Relaxed structures from a DFT study of a free-standing (210) film of 5 cation layers cut from antipolar orthorhombic (Pbca) Hf0.5Zr0.5O2; indexed on a 10.0 × 5.2 × 5.1 Å cell, Hf and Zr in alternate planes, bare

They can include metastable forms, forms that only their symmetry keeps from distorting, and reference structures, such as a clean host or a free molecule. Many lattices were held, and may come from another functional. Learned potentials proposed many of the starting structures, and made any amorphous part.

A film (10 Hf, 40 O and 10 Zr atoms), relaxed in r2SCAN+rVV10:
60
Lattice="5.0634 0 0 0 14.4991 0 0 0 22.2" pbc="T T F"
O 4.028 2.324 6.984
O 3.565 9.574 6.985
Zr 3.622 0.455 7.761
Zr 3.972 7.705 7.761
Hf 3.86 4.096 7.912
O 0.024 5.732 7.879
O 2.627 5.757 7.864
Hf 3.734 11.346 7.912
O 2.506 12.982 7.879
O 4.967 13.006 7.865
O 1.831 1.162 8.094
O 0.7 8.412 8.094
O 0.099 3.65 9.406
O 2.594 3.556 9.445
O 5 10.806 9.445
O 2.433 10.9 9.406
O 4.42 0.932 9.492
Zr 1.348 5.474 9.504
O 3.175 8.181 9.492
Zr 1.183 12.723 9.504
Hf 1.29 1.882 9.87
Hf 1.241 9.131 9.87
O 0.638 7.178 10.399
O 1.894 14.428 10.399
O 3.228 5.708 10.651
O 4.367 12.957 10.651
Zr 3.884 3.777 11.214
Zr 3.711 11.026 11.215
Hf 3.756 0.262 11.394
Hf 3.839 7.512 11.394
O 2.573 2.083 11.552
O 0.638 4.774 11.623
O 5.022 9.332 11.552
O 1.893 12.024 11.623
O 0.023 1.945 11.682
O 2.509 9.194 11.682
O 3.087 4.289 13.033
O 2.536 7.044 13.028
O 4.509 11.538 13.033
O 5.06 14.293 13.028
O 5.038 7.121 13.127
O 2.557 14.37 13.127
Zr 1.269 1.598 13.461
Hf 1.217 5.396 13.51
Zr 1.263 8.848 13.461
Hf 1.315 12.646 13.51
O 0.55 3.455 13.99
O 1.982 10.705 13.99
O 3.061 1.939 14.703
O 4.535 9.189 14.703
Hf 3.776 3.868 14.806
Zr 3.669 7.176 14.786
Hf 3.82 11.117 14.806
Zr 3.927 14.426 14.786
O 4.957 5.572 15.131
O 2.639 12.822 15.131
O 0.517 0.962 15.202
O 2.5 5.375 15.216
O 2.015 8.212 15.202
O 0.032 12.624 15.216

A film (10 Hf, 40 O and 10 Zr atoms), relaxed in r2SCAN+rVV10:
60
Lattice="5.0634 0 0 0 14.4991 0 0 0 22.4" pbc="T T F"
O 3.625 9.772 7.017
O 4.071 2.287 7.123
Zr 2.996 7.961 7.749
Zr 3.644 0.458 7.929
O 0.31 5.325 7.911
Hf 3.904 4.057 8.034
O 2.791 5.878 8.019
O 5.002 13.066 8.036
O 1.2 8.524 8.086
Hf 3.77 11.435 8.081
O 2.522 13.035 8.051
O 1.852 1.182 8.273
O 0.033 3.568 9.633
O 2.56 3.578 9.591
O 3.276 8.32 9.641
O 5.027 10.806 9.599
O 2.455 10.95 9.568
O 4.428 0.916 9.673
Zr 1.318 5.399 9.653
Zr 1.208 12.745 9.691
Hf 1.285 1.883 10.035
Hf 1.251 9.162 10.051
O 0.649 7.216 10.43
O 1.899 14.434 10.588
O 3.241 5.721 10.775
O 4.377 12.957 10.814
Zr 3.859 3.776 11.363
Zr 3.721 11.032 11.372
Hf 3.86 7.511 11.5
Hf 3.765 0.269 11.567
O 2.571 2.094 11.713
O 0.642 4.81 11.75
O 5.018 9.341 11.725
O 2.494 9.205 11.809
O 1.903 12.032 11.791
O 0.014 1.948 11.875
O 3.091 4.311 13.189
O 2.547 7.063 13.153
O 5.049 7.129 13.241
O 4.516 11.547 13.194
O 0 14.291 13.2
O 2.559 14.382 13.299
Zr 1.269 1.608 13.625
Zr 1.264 8.857 13.606
Hf 1.227 5.412 13.65
Hf 1.321 12.654 13.679
O 0.558 3.476 14.135
O 1.994 10.709 14.144
O 4.541 9.193 14.849
O 3.068 1.958 14.861
Zr 3.675 7.189 14.911
Hf 3.784 3.886 14.958
Hf 3.828 11.123 14.966
Zr 3.93 14.436 14.953
O 4.966 5.596 15.268
O 2.018 8.213 15.34
O 2.646 12.826 15.296
O 0.516 0.979 15.369
O 2.508 5.396 15.362
O 0.038 12.63 15.383
